Relaxed structures: Cmcm ZrGe2(001) on I-42d AgAlTe2(101)

3 cells of ZrGe2(001) on 2 of AgAlTe2(101), with [1-10] along [11-1]; the film is strained by +4.4% and −4.5% in the plane and +0.0% along its normal. The learned potential PET-MAD placed the film on the substrate, for up to three pairs of terminations. DFT then relaxed up to 6 Å on each side of the interface, with the rest of the substrate held and the rest of the film rigid, and the same atoms of each slab alone.

The interface (16 Ag, 16 Al, 42 Ge, 32 Te and 21 Zr atoms), relaxed in r2SCAN+rVV10:
127
Lattice="-3.1689 6.7986 0 -9.5066 -6.7986 0 0 0 48" pbc="T T F"
Te -11.02 1.178 6.778
Te -4.682 1.178 6.778
Te -7.873 -1.415 7.736
Te -4.704 5.383 7.736
Al -6.754 -3.708 8.03
Al -3.585 3.091 8.03
Al -9.503 -6.289 8.655
Al -6.334 0.51 8.655
Te -7.792 2.64 9.384
Te -1.454 2.64 9.384
Ag -9.36 -1.937 10.033
Ag -3.022 -1.937 10.033
Te -11.242 -0.021 10.804
Te -4.904 -0.021 10.804
Ag -9.527 2.061 11.483
Ag -3.189 2.061 11.483
Te -7.922 -2.596 12.326
Te -4.753 4.203 12.326
Al -6.338 -0.587 12.913
Al -3.169 6.212 12.913
Te -7.794 1.482 13.614
Te -1.456 1.482 13.614
Al -9.507 -3.247 14.315
Al -6.338 3.551 14.315
Te -11.091 -1.238 14.902
Te -4.753 -1.238 14.902
Ag -9.507 0.89 15.717
Ag -3.169 0.89 15.717
Te -8.051 -3.839 16.418
Te -4.882 2.959 16.418
Ag -6.338 -1.77 17.119
Ag -3.169 5.028 17.119
Te -7.922 0.359 17.933
Te -1.584 0.359 17.933
Al -9.507 -4.431 18.52
Al -6.338 2.368 18.52
Te -10.963 -2.362 19.221
Te -4.625 -2.362 19.221
Al -9.507 -0.293 19.922
Al -3.169 -0.293 19.922
Te -7.922 -5.083 20.509
Te -4.753 1.716 20.509
Ag -6.338 -2.954 21.324
Ag -3.169 3.845 21.324
Te -8.051 -0.885 22.025
Te -1.713 -0.885 22.025
Ag -9.507 -5.615 22.726
Ag -6.338 1.184 22.726
Te -11.032 -3.468 23.484
Te -7.913 3.299 23.57
Al -9.491 -1.446 24.139
Al -3.262 -1.377 24.093
Te -11.069 0.535 24.941
Te -4.742 0.625 24.954
Al -3.23 2.756 25.383
Al -6.44 -4.13 25.485
Te -4.601 4.938 25.898
Te -7.65 -1.857 25.96
Ag -11.847 -0.566 27.512
Ag -9.657 -2.428 27.631
Te -2.045 2.299 27.629
Te -8.522 1.6 27.723
Ag -5.824 3.362 27.712
Ag -5.31 0.385 27.779
Ge -6.704 -3.955 29.739
Ge -3.369 -2.026 29.754
Ge -6.835 -0.927 29.803
Ge -0.114 0.214 29.756
Ge -3.817 1.297 29.844
Zr -3.455 4.133 29.797
Zr -9.738 -0.317 29.904
Zr -6.639 1.903 30
Ge -9.913 -3.048 30.052
Zr -2.263 -0.28 31.63
Ge -2.08 2.501 31.614
Zr -8.602 -4.828 31.687
Zr -5.368 -2.522 31.746
Ge -8.314 -1.964 31.725
Ge -11.732 -1.023 31.69
Ge -5.274 0.221 31.712
Ge -8.665 1.357 31.702
Ge -5.425 3.593 31.72
Ge -3.679 1.386 33.55
Ge -6.627 -4.171 33.584
Ge -10.011 -3.156 33.565
Ge -3.423 -1.896 33.596
Ge -6.831 -0.865 33.626
Zr -9.775 -0.356 33.619
Ge -0.271 0.33 33.563
Zr -6.636 1.915 33.635
Zr -3.432 4.175 33.593
Zr -8.611 -4.79 35.488
Zr -5.442 -2.524 35.488
Ge -8.383 -1.992 35.487
Ge -11.777 -0.947 35.488
Zr -2.273 -0.258 35.488
Ge -5.214 0.274 35.487
Ge -8.608 1.319 35.488
Ge -2.046 2.54 35.487
Ge -5.439 3.585 35.488
Zr -9.775 -0.357 37.325
Zr -6.606 1.909 37.325
Zr -3.437 4.175 37.325
Ge -6.628 -4.166 37.373
Ge -10.019 -3.161 37.37
Ge -3.459 -1.9 37.373
Ge -6.85 -0.894 37.37
Ge -0.29 0.367 37.373
Ge -3.681 1.372 37.37
Ge -11.761 -0.966 39.196
Ge -8.593 1.3 39.196
Ge -5.424 3.566 39.196
Zr -8.586 -4.795 39.3
Zr -5.417 -2.529 39.3
Zr -2.248 -0.263 39.3
Ge -8.403 -2.003 39.35
Ge -5.234 0.264 39.35
Ge -2.065 2.53 39.35
Zr -9.827 -0.295 41.02
Zr -6.658 1.971 41.02
Zr -3.489 4.237 41.02
Ge -10.062 -3.106 41.103
Ge -6.893 -0.84 41.103
Ge -3.724 1.426 41.103
Ge -9.502 -6.637 41.264
Ge -6.333 -4.37 41.264
Ge -3.164 -2.104 41.264

The strained slab of Cmcm ZrGe2(001) alone (42 Ge and 21 Zr atoms), relaxed in r2SCAN+rVV10:
63
Lattice="-3.1689 6.7986 0 -9.5066 -6.7986 0 0 0 25.6" pbc="T T F"
Ge -9.524 -6.657 7.044
Ge -6.355 -4.391 7.044
Ge -3.186 -2.124 7.044
Ge -10.064 -3.146 7.15
Ge -6.895 -0.88 7.15
Ge -3.726 1.386 7.15
Zr -9.853 -0.321 7.254
Zr -6.684 1.945 7.254
Zr -3.516 4.212 7.254
Ge -8.388 -2.042 8.9
Ge -5.219 0.224 8.9
Ge -2.05 2.491 8.9
Zr -8.586 -4.816 8.961
Zr -5.417 -2.55 8.961
Zr -2.248 -0.284 8.961
Ge -11.769 -1.013 9.074
Ge -8.6 1.253 9.074
Ge -5.431 3.519 9.074
Ge -6.616 -4.19 10.889
Ge -10.002 -3.173 10.889
Ge -3.447 -1.924 10.889
Ge -6.833 -0.907 10.889
Zr -9.788 -0.378 10.938
Ge -0.278 0.342 10.889
Ge -3.664 1.36 10.889
Zr -6.619 1.888 10.938
Zr -3.45 4.155 10.938
Zr -8.608 -4.815 12.802
Zr -5.439 -2.549 12.802
Ge -8.38 -2.018 12.801
Ge -11.774 -0.973 12.802
Zr -2.27 -0.283 12.802
Ge -5.212 0.249 12.801
Ge -8.605 1.294 12.802
Ge -2.043 2.515 12.801
Ge -5.436 3.56 12.802
Zr -9.772 -0.382 14.639
Zr -6.603 1.884 14.639
Zr -3.435 4.15 14.639
Ge -6.625 -4.191 14.687
Ge -10.016 -3.186 14.684
Ge -3.456 -1.925 14.687
Ge -6.847 -0.92 14.684
Ge -0.287 0.341 14.687
Ge -3.678 1.347 14.684
Ge -11.758 -0.992 16.51
Ge -8.59 1.275 16.51
Ge -5.421 3.541 16.51
Zr -8.583 -4.821 16.614
Zr -5.414 -2.554 16.614
Zr -2.245 -0.288 16.614
Ge -8.4 -2.028 16.664
Ge -5.231 0.238 16.664
Ge -2.062 2.505 16.664
Zr -9.824 -0.321 18.334
Zr -6.655 1.946 18.334
Zr -3.486 4.212 18.334
Ge -10.059 -3.131 18.417
Ge -6.89 -0.865 18.417
Ge -3.721 1.401 18.417
Ge -9.499 -6.662 18.578
Ge -6.33 -4.396 18.578
Ge -3.161 -2.13 18.578

The interface (16 Ag, 16 Al, 42 Ge, 32 Te and 21 Zr atoms), relaxed in r2SCAN+rVV10:
127
Lattice="-3.1689 6.7986 0 -9.5066 -6.7986 0 0 0 48" pbc="T T F"
Te -5.392 -2.876 6.759
Te -2.223 3.923 6.759
Ag -9.743 -4.374 7.577
Ag -6.574 2.425 7.577
Ag -9.886 -1.518 8.229
Ag -3.548 -1.518 8.229
Te -10.927 1.103 8.689
Te -4.589 1.103 8.689
Al -6.248 -3.535 9.106
Al -3.079 3.264 9.106
Te -7.747 -1.505 9.929
Te -4.579 5.293 9.929
Al -9.491 -6.187 10.608
Al -6.322 0.611 10.608
Te -7.912 2.606 11.179
Te -1.575 2.606 11.179
Ag -9.507 -2.064 12.011
Ag -3.169 -2.064 12.011
Te -11.22 0.005 12.712
Te -4.882 0.005 12.712
Ag -9.507 2.074 13.412
Ag -3.169 2.074 13.412
Te -7.922 -2.596 14.227
Te -4.753 4.203 14.227
Al -6.338 -0.587 14.814
Al -3.169 6.212 14.814
Te -7.794 1.482 15.515
Te -1.456 1.482 15.515
Al -9.507 -3.247 16.216
Al -6.338 3.551 16.216
Te -11.091 -1.238 16.803
Te -4.753 -1.238 16.803
Ag -9.507 0.89 17.618
Ag -3.169 0.89 17.618
Te -8.051 -3.839 18.319
Te -4.882 2.959 18.319
Ag -6.338 -1.77 19.02
Ag -3.169 5.028 19.02
Te -7.922 0.359 19.834
Te -1.584 0.359 19.834
Al -9.507 -4.431 20.422
Al -6.338 2.368 20.422
Te -10.963 -2.362 21.122
Te -4.625 -2.362 21.122
Al -9.507 -0.293 21.823
Al -3.169 -0.293 21.823
Te -7.922 -5.083 22.41
Te -4.753 1.716 22.41
Ag -3.225 3.891 23.204
Ag -6.164 -3.061 23.413
Te -8.015 -0.914 23.816
Te -1.748 -0.851 23.95
Ag -6.293 1.121 24.631
Ag -9.28 -5.751 24.766
Te -10.98 -3.597 25.242
Te -7.866 3.084 25.734
Al -9.601 -1.47 25.845
Al -3.253 -1.569 26.007
Te -4.585 0.586 26.833
Te -10.871 0.521 27.005
Te -7.447 -1.951 27.188
Al -2.876 2.578 27.413
Te -4.328 4.884 27.569
Al -6.112 -4.258 28.184
Ge -4.975 -2.345 29.721
Ge -7.777 0.92 29.703
Ge -8.342 -4.69 29.76
Ge -10.96 -1.277 29.784
Ge -1.899 -0.069 29.767
Zr -4.72 0.409 29.829
Ge -4.622 3.228 29.766
Zr -7.982 -1.906 29.898
Zr -1.557 2.663 29.969
Ge -9.428 -0.14 31.547
Ge -6.37 2.109 31.535
Ge -3.142 4.38 31.546
Zr -9.246 -6.449 31.709
Zr -6.096 -4.165 31.664
Zr -2.921 -1.89 31.716
Ge -6.021 -1.197 31.704
Ge -9.189 -3.452 31.812
Ge -2.917 1.122 31.786
Ge -8.033 -4.803 33.602
Ge -4.879 -2.525 33.591
Zr -8.014 -1.796 33.637
Ge -10.968 -1.279 33.577
Ge -1.721 -0.249 33.593
Zr -4.895 0.474 33.612
Ge -7.815 1.003 33.555
Zr -1.71 2.731 33.634
Ge -4.649 3.269 33.559
Zr -9.226 -6.422 35.487
Zr -6.057 -4.155 35.487
Ge -9.229 -3.466 35.487
Zr -2.889 -1.889 35.487
Ge -6.061 -1.199 35.487
Ge -9.454 -0.154 35.487
Ge -2.892 1.067 35.487
Ge -6.285 2.112 35.487
Ge -3.116 4.378 35.487
Zr -8.062 -1.79 37.324
Zr -4.893 0.477 37.324
Zr -1.724 2.743 37.324
Ge -8.04 -4.78 37.373
Ge -4.871 -2.513 37.373
Ge -10.987 -1.252 37.37
Ge -1.702 -0.247 37.373
Ge -7.818 1.014 37.37
Ge -4.649 3.28 37.37
Ge -9.245 -3.447 39.196
Ge -6.076 -1.18 39.196
Ge -2.907 1.086 39.196
Zr -9.251 -6.416 39.3
Zr -6.082 -4.15 39.3
Zr -2.914 -1.884 39.3
Ge -9.434 -0.144 39.35
Ge -6.266 2.122 39.35
Ge -3.097 4.388 39.35
Zr -8.01 -1.851 41.02
Zr -4.841 0.415 41.02
Zr -1.672 2.681 41.02
Ge -10.944 -1.307 41.103
Ge -7.775 0.96 41.103
Ge -4.606 3.226 41.103
Ge -8.335 -4.575 41.264
Ge -5.166 -2.309 41.264
Ge -1.997 -0.042 41.264
